Relaxed structures from a DFT study of Ta on Hf's site at the I2 stacking fault on (0001) in Hf (P63/mmc)

They can include metastable forms and reference structures, such as a clean host or a free molecule. Learned potentials proposed many of the starting structures, and made any amorphous part.

A guest at one site (Hf119Ta), relaxed in r2SCAN:
120
Lattice="9.5955 -5.54 0 0 11.08 0 -1.5993 -0.9233 25.3368" pbc="T T T"
Hf 6.402 -3.695 2.479
Hf 1.604 -0.925 2.478
Hf 4.798 -0.918 2.48
Hf 7.994 -0.925 2.48
Hf 3.196 1.845 2.479
Hf 6.402 1.846 2.48
Hf 0.001 1.852 2.478
Hf 1.604 4.615 2.48
Hf 4.8 4.622 2.48
Hf 7.994 4.615 2.478
Hf 0.001 7.392 2.479
Hf 3.196 7.386 2.48
Hf 4.797 -2.771 4.993
Hf 7.998 -2.772 5.003
Hf -0.001 0 4.997
Hf 3.195 -0.002 5.003
Hf 6.396 -0.001 5.003
Hf 1.596 2.768 5.003
Hf 4.796 2.769 4.992
Hf 7.995 2.773 5.003
Hf -0.001 5.54 4.993
Hf 3.198 5.54 5.003
Hf 6.399 5.538 5.003
Hf 1.598 8.312 5.003
Hf 6.385 -3.685 7.531
Hf 4.792 -0.929 7.535
Hf 8.006 -0.926 7.535
Hf 3.213 1.855 7.531
Hf 6.396 1.857 7.535
Hf 1.591 4.614 7.535
Hf 4.806 4.611 7.535
Hf 0.001 7.372 7.531
Hf 3.201 7.397 7.535
Hf 1.565 -0.903 7.555
Hf 0.001 1.807 7.555
Hf 8.033 4.638 7.555
Hf 4.8 -2.772 10.08
Hf 8.009 -2.792 10.068
Ta -0.001 -0.001 10.083
Hf 3.172 -0.001 10.068
Hf 6.396 0 10.069
Hf 1.585 2.747 10.068
Hf 4.793 2.767 10.08
Hf 8.008 2.792 10.068
Hf -0.001 5.543 10.08
Hf 3.198 5.539 10.069
Hf 6.422 5.539 10.068
Hf 1.586 8.332 10.068
Hf 8.012 -4.625 12.605
Hf 3.204 -1.849 12.64
Hf 6.406 -1.85 12.634
Hf 1.584 0.915 12.605
Hf 4.791 0.919 12.634
Hf 7.997 0.933 12.634
Hf 0.001 3.7 12.64
Hf 3.191 3.69 12.634
Hf 6.392 3.69 12.639
Hf 1.601 6.473 12.634
Hf 4.806 6.459 12.634
Hf 0.001 9.252 12.605
Hf 6.402 -3.697 15.173
Hf 1.596 -0.923 15.172
Hf 4.799 -0.927 15.181
Hf 7.996 -0.921 15.181
Hf -0.001 1.843 15.172
Hf 3.191 1.842 15.173
Hf 6.393 1.846 15.181
Hf 1.597 4.619 15.181
Hf 4.795 4.613 15.181
Hf 7.997 4.617 15.171
Hf -0.001 7.393 15.173
Hf 3.201 7.386 15.181
Hf 7.998 -4.616 17.711
Hf 3.199 -1.845 17.715
Hf 6.398 -1.847 17.714
Hf 1.599 0.923 17.711
Hf 4.798 0.924 17.714
Hf 7.998 0.925 17.714
Hf 0.001 3.693 17.715
Hf 3.199 3.693 17.714
Hf 6.399 3.694 17.715
Hf 1.6 6.464 17.714
Hf 4.8 6.464 17.714
Hf 0.001 9.235 17.711
Hf 6.396 -3.694 20.234
Hf 1.598 -0.924 20.234
Hf 4.797 -0.924 20.236
Hf 7.995 -0.924 20.234
Hf -0.001 1.846 20.234
Hf 3.197 1.846 20.233
Hf 6.396 1.846 20.235
Hf 1.598 4.616 20.236
Hf 4.797 4.616 20.235
Hf 7.995 4.616 20.233
Hf -0.001 7.386 20.234
Hf 3.197 7.386 20.234
Hf 7.997 -4.617 22.764
Hf 3.199 -1.847 22.765
Hf 6.399 -1.846 22.765
Hf 1.601 0.924 22.764
Hf 4.798 0.925 22.765
Hf 7.997 0.922 22.765
Hf 0 3.694 22.765
Hf 3.199 3.693 22.765
Hf 6.399 3.695 22.764
Hf 1.601 6.465 22.765
Hf 4.798 6.465 22.765
Hf 0 9.234 22.764
Hf 6.396 -3.694 25.285
Hf 1.599 -0.924 25.285
Hf 4.797 -0.924 25.285
Hf 7.995 -0.924 25.288
Hf -0.001 1.846 25.285
Hf 3.197 1.846 25.287
Hf 6.396 1.846 25.285
Hf 1.598 4.616 25.285
Hf 4.797 4.616 25.285
Hf 7.996 4.616 25.291
Hf -0.001 7.386 25.285
Hf 3.198 7.386 25.288

A guest at one site (Hf119Ta), relaxed in r2SCAN:
120
Lattice="9.5955 -5.54 0 0 11.08 0 -1.5993 -0.9233 25.3368" pbc="T T T"
Hf 6.398 -3.693 2.488
Hf 1.601 -0.922 2.483
Hf 4.798 -0.922 2.483
Hf 7.999 -0.923 2.475
Hf 0.002 1.848 2.483
Hf 3.2 1.847 2.469
Hf 6.397 1.848 2.483
Hf 1.601 4.617 2.483
Hf 4.799 4.616 2.483
Hf 7.996 4.617 2.475
Hf 0.001 7.387 2.488
Hf 3.2 7.389 2.475
Hf 4.791 -2.765 5.004
Hf 8.003 -2.768 5.004
Hf -0.015 -0.008 4.994
Hf 3.197 0.036 5.008
Hf 6.41 -0.008 4.994
Hf 1.63 2.751 5.008
Hf 4.765 2.751 5.008
Hf 7.987 2.772 5.003
Hf 0.001 5.531 5.004
Hf 6.394 5.531 5.003
Hf 3.198 5.555 4.994
Hf 1.604 8.315 5.004
Hf 6.398 -3.693 7.527
Hf 1.613 -0.889 7.526
Hf 4.786 -0.889 7.526
Hf 7.995 -0.922 7.533
Hf 0.037 1.841 7.526
Ta 3.199 1.847 7.526
Hf 6.362 1.841 7.526
Hf 1.623 4.589 7.526
Hf 4.776 4.589 7.526
Hf 7.999 4.618 7.533
Hf 0.001 7.387 7.527
Hf 3.199 7.385 7.533
Hf 3.197 0.021 10.048
Hf 1.617 2.758 10.048
Hf 4.777 2.758 10.048
Hf 4.798 -2.758 10.066
Hf 8.006 -2.778 10.065
Hf -0.011 -0.006 10.075
Hf 6.406 -0.006 10.075
Hf 7.984 2.762 10.065
Hf 0.011 5.534 10.066
Hf 6.384 5.534 10.065
Hf 3.198 5.551 10.075
Hf 1.597 8.322 10.065
Hf 7.994 -4.618 12.638
Hf 3.199 -1.841 12.629
Hf 6.401 -1.848 12.638
Hf 1.6 0.924 12.628
Hf 4.799 0.924 12.628
Hf 8 0.922 12.638
Hf 0.005 3.691 12.629
Hf 3.199 3.694 12.628
Hf 6.393 3.691 12.629
Hf 1.6 6.468 12.638
Hf 4.799 6.467 12.638
Hf -0.003 9.232 12.638
Hf 6.396 -3.694 15.183
Hf 1.598 -0.924 15.179
Hf 4.797 -0.923 15.179
Hf 7.999 -0.925 15.18
Hf -0.001 1.846 15.179
Hf 3.198 1.846 15.176
Hf 6.396 1.845 15.179
Hf 1.599 4.616 15.179
Hf 4.796 4.616 15.179
Hf 7.993 4.615 15.18
Hf -0.001 7.386 15.183
Hf 3.198 7.39 15.18
Hf 7.997 -4.616 17.717
Hf 3.2 -1.846 17.716
Hf 6.398 -1.846 17.716
Hf 1.601 0.924 17.715
Hf 4.798 0.924 17.715
Hf 7.997 0.924 17.718
Hf 0.001 3.694 17.716
Hf 3.199 3.693 17.715
Hf 6.397 3.694 17.715
Hf 1.601 6.464 17.716
Hf 4.798 6.464 17.718
Hf 0.001 9.234 17.717
Hf 6.396 -3.693 20.237
Hf 1.598 -0.923 20.236
Hf 4.798 -0.924 20.237
Hf 7.994 -0.925 20.237
Hf 0 1.845 20.236
Hf 3.196 1.845 20.236
Hf 6.396 1.847 20.237
Hf 1.598 4.617 20.237
Hf 4.798 4.616 20.237
Hf 7.994 4.615 20.236
Hf 0 7.385 20.237
Hf 3.196 7.385 20.237
Hf 7.997 -4.616 22.765
Hf 3.2 -1.847 22.765
Hf 6.398 -1.846 22.769
Hf 1.6 0.924 22.77
Hf 4.799 0.924 22.765
Hf 7.997 0.924 22.767
Hf 0.001 3.695 22.765
Hf 3.2 3.694 22.765
Hf 6.398 3.694 22.769
Hf 1.6 6.464 22.769
Hf 4.799 6.464 22.767
Hf 0.001 9.233 22.765
Hf 3.201 -3.692 25.289
Hf 6.396 -3.698 25.289
Hf -1.597 -0.922 25.287
Hf 1.599 -0.93 25.286
Hf 4.794 -0.922 25.287
Hf -0.006 1.849 25.286
Hf 3.203 1.849 25.286
Hf 6.397 1.842 25.289
Hf -1.597 4.618 25.289
Hf 1.599 4.613 25.287
Hf 4.794 4.619 25.289
Hf -0.005 7.388 25.289

A guest at one site (Hf119Ta), relaxed in r2SCAN:
120
Lattice="9.5955 -5.54 0 0 11.08 0 -1.5993 -0.9233 25.3368" pbc="T T T"
Hf 6.398 -3.693 2.475
Hf 1.608 -0.892 2.475
Hf 4.791 -0.892 2.475
Hf 8 -0.924 2.475
Hf 0.032 1.839 2.475
Ta 3.2 1.848 2.472
Hf 6.367 1.839 2.475
Hf 1.623 4.595 2.475
Hf 4.776 4.595 2.475
Hf 7.995 4.616 2.475
Hf 0.001 7.387 2.475
Hf 3.2 7.39 2.475
Hf 4.794 -2.762 4.985
Hf 8.003 -2.772 4.985
Hf -0.014 -0.008 4.993
Hf 3.197 0.034 4.973
Hf 6.409 -0.008 4.993
Hf 1.628 2.752 4.973
Hf 4.767 2.752 4.974
Hf 7.987 2.768 4.985
Hf 0.005 5.533 4.985
Hf 6.39 5.533 4.985
Hf 3.198 5.554 4.993
Hf 1.601 8.317 4.985
Hf 6.398 -3.693 7.518
Hf 1.602 -0.923 7.523
Hf 4.797 -0.922 7.522
Hf 7.998 -0.924 7.525
Hf 0.002 1.848 7.523
Hf 3.199 1.847 7.527
Hf 6.396 1.848 7.523
Hf 1.6 4.615 7.522
Hf 4.799 4.615 7.523
Hf 7.996 4.616 7.526
Hf 0.001 7.387 7.518
Hf 3.199 7.388 7.525
Hf 4.797 -2.77 10.068
Hf 7.996 -2.772 10.068
Hf 0 0 10.069
Hf 3.198 -0.004 10.07
Hf 6.395 0 10.069
Hf 1.595 2.771 10.07
Hf 4.8 2.771 10.07
Hf 7.995 2.768 10.068
Hf 0 5.54 10.068
Hf 3.198 5.538 10.069
Hf 6.395 5.54 10.068
Hf 1.597 8.31 10.068
Hf 7.997 -4.616 12.637
Hf 3.199 -1.846 12.637
Hf 6.397 -1.846 12.636
Hf 1.6 0.924 12.636
Hf 4.799 0.924 12.637
Hf 7.997 0.924 12.637
Hf 0.001 3.694 12.637
Hf 3.199 3.694 12.637
Hf 6.397 3.693 12.637
Hf 1.6 6.464 12.636
Hf 4.799 6.463 12.637
Hf 0.001 9.234 12.637
Hf 6.396 -3.693 15.183
Hf 1.598 -0.923 15.183
Hf 4.798 -0.925 15.183
Hf 7.994 -0.924 15.183
Hf 0 1.846 15.183
Hf 3.197 1.846 15.182
Hf 6.396 1.847 15.184
Hf 1.598 4.618 15.183
Hf 4.798 4.616 15.184
Hf 7.995 4.616 15.183
Hf 0 7.386 15.183
Hf 3.197 7.385 15.183
Hf 7.997 -4.616 17.719
Hf 3.2 -1.847 17.719
Hf 6.398 -1.846 17.722
Hf 1.6 0.924 17.724
Hf 4.799 0.924 17.719
Hf 7.998 0.924 17.72
Hf 0.001 3.695 17.719
Hf 3.2 3.694 17.719
Hf 6.398 3.694 17.722
Hf 1.6 6.464 17.722
Hf 4.799 6.464 17.72
Hf 0.001 9.233 17.719
Hf 6.396 -3.697 20.241
Hf 1.598 -0.929 20.239
Hf 4.794 -0.922 20.24
Hf 7.998 -0.922 20.242
Hf -0.006 1.849 20.239
Hf 3.202 1.849 20.238
Hf 6.396 1.843 20.241
Hf 1.598 4.613 20.24
Hf 4.794 4.618 20.241
Hf 7.998 4.618 20.24
Hf -0.004 7.388 20.241
Hf 3.2 7.388 20.242
Hf 7.998 -4.615 22.772
Hf 3.198 -1.845 22.772
Hf 6.399 -1.847 22.766
Hf 1.6 0.924 22.762
Hf 4.797 0.925 22.772
Hf 7.997 0.924 22.777
Hf 0.001 3.692 22.772
Hf 3.199 3.692 22.772
Hf 6.397 3.693 22.765
Hf 1.6 6.465 22.766
Hf 4.799 6.464 22.777
Hf 0.002 9.234 22.772
Hf 3.194 -3.686 25.293
Hf 6.404 -3.694 25.293
Hf 1.598 -0.888 25.303
Hf 4.811 -0.931 25.284
Hf 0.03 1.828 25.303
Hf 3.167 1.829 25.303
Hf 6.388 1.846 25.292
Hf -1.595 4.609 25.293
Hf 1.599 4.632 25.284
Hf 4.793 4.609 25.292
Hf 7.982 4.608 25.284
Hf 0.003 7.393 25.293

A guest at one site (Hf119Ta), relaxed in r2SCAN:
120
Lattice="9.5955 -5.54 0 0 11.08 0 -1.5993 -0.9233 25.3368" pbc="T T T"
Hf 6.385 -3.685 2.475
Hf 1.57 -0.905 2.456
Hf 4.791 -0.922 2.466
Hf 8.001 -0.93 2.466
Hf 0.001 1.812 2.456
Hf 3.213 1.855 2.475
Hf 6.403 1.854 2.466
Hf 1.597 4.61 2.466
Hf 4.807 4.618 2.466
Hf 8.028 4.635 2.456
Hf 0.001 7.373 2.475
Hf 3.195 7.394 2.466
Hf 4.796 -2.77 4.992
Hf 7.997 -2.771 4.986
Hf -0.001 0 4.994
Hf 3.196 -0.001 4.986
Hf 6.396 -0.001 4.981
Hf 1.597 2.769 4.986
Hf 4.798 2.77 4.992
Hf 7.995 2.771 4.986
Hf -0.001 5.538 4.992
Hf 3.197 5.54 4.981
Hf 6.397 5.538 4.986
Hf 1.598 8.311 4.986
Hf 6.401 -3.694 7.525
Hf 1.605 -0.926 7.526
Hf 4.798 -0.92 7.524
Hf 7.995 -0.925 7.524
Hf 3.196 1.845 7.526
Hf 6.401 1.846 7.524
Hf 0.001 1.853 7.526
Hf 1.603 4.615 7.524
Hf 4.799 4.62 7.524
Hf 7.992 4.614 7.527
Hf 0.001 7.39 7.525
Hf 3.196 7.386 7.524
Hf 4.797 -2.77 10.069
Hf 7.996 -2.77 10.072
Hf -0.001 -0.001 10.065
Hf 3.198 -0.001 10.072
Hf 6.396 0 10.071
Hf 1.598 2.77 10.072
Hf 4.797 2.77 10.069
Hf 7.995 2.77 10.072
Hf -0.001 5.539 10.069
Hf 3.198 5.539 10.071
Hf 6.396 5.539 10.072
Hf 1.599 8.31 10.072
Hf 7.998 -4.617 12.638
Hf 3.2 -1.847 12.64
Hf 6.398 -1.846 12.639
Hf 1.6 0.924 12.639
Hf 4.798 0.924 12.639
Hf 7.997 0.923 12.638
Hf 0.001 3.695 12.64
Hf 3.199 3.693 12.639
Hf 6.398 3.694 12.638
Hf 1.601 6.463 12.639
Hf 4.798 6.465 12.638
Hf 0.001 9.234 12.638
Hf 6.396 -3.694 15.184
Hf 1.599 -0.924 15.184
Hf 4.797 -0.924 15.185
Hf 7.995 -0.924 15.186
Hf -0.001 1.847 15.184
Hf 3.198 1.846 15.186
Hf 6.397 1.846 15.184
Hf 1.598 4.616 15.185
Hf 4.797 4.617 15.184
Hf 7.996 4.616 15.188
Hf -0.001 7.386 15.184
Hf 3.198 7.386 15.186
Hf 7.997 -4.611 17.72
Hf 3.2 -1.843 17.723
Hf 6.395 -1.847 17.723
Hf 1.598 0.922 17.721
Hf 4.801 0.922 17.723
Hf 7.998 0.927 17.721
Hf 0.004 3.693 17.723
Hf 3.199 3.697 17.723
Hf 6.393 3.691 17.72
Hf 1.598 6.462 17.723
Hf 4.801 6.463 17.721
Hf 0.005 9.231 17.72
Hf 6.397 -3.694 20.244
Hf 1.597 -0.925 20.244
Hf 4.797 -0.924 20.249
Hf 7.995 -0.925 20.238
Hf -0.002 1.846 20.244
Hf 3.199 1.847 20.238
Hf 6.396 1.847 20.243
Hf 1.598 4.616 20.249
Hf 4.798 4.615 20.243
Hf 7.995 4.616 20.235
Hf -0.001 7.387 20.244
Hf 3.196 7.386 20.238
Hf 7.997 -4.653 22.783
Hf 6.401 -1.854 22.774
Hf 3.191 -1.846 22.774
Hf 1.614 0.932 22.764
Hf 4.803 0.931 22.774
Hf 7.997 0.908 22.764
Hf -0.003 3.686 22.774
Hf 3.208 3.694 22.774
Hf 6.429 3.712 22.782
Hf 1.595 6.471 22.774
Hf 4.785 6.471 22.764
Hf -0.031 9.252 22.783
Hf 6.404 -3.725 25.284
Hf 1.567 -0.915 25.284
Hf 4.797 -0.924 25.284
Hf 7.995 -0.926 25.284
Hf -0.009 1.815 25.284
Hf 3.2 1.847 25.284
Hf 6.419 1.869 25.284
Hf 1.598 4.616 25.284
Hf 4.828 4.624 25.284
Ta 7.994 4.615 25.284
Hf -0.023 7.409 25.284
Hf 3.195 7.387 25.284
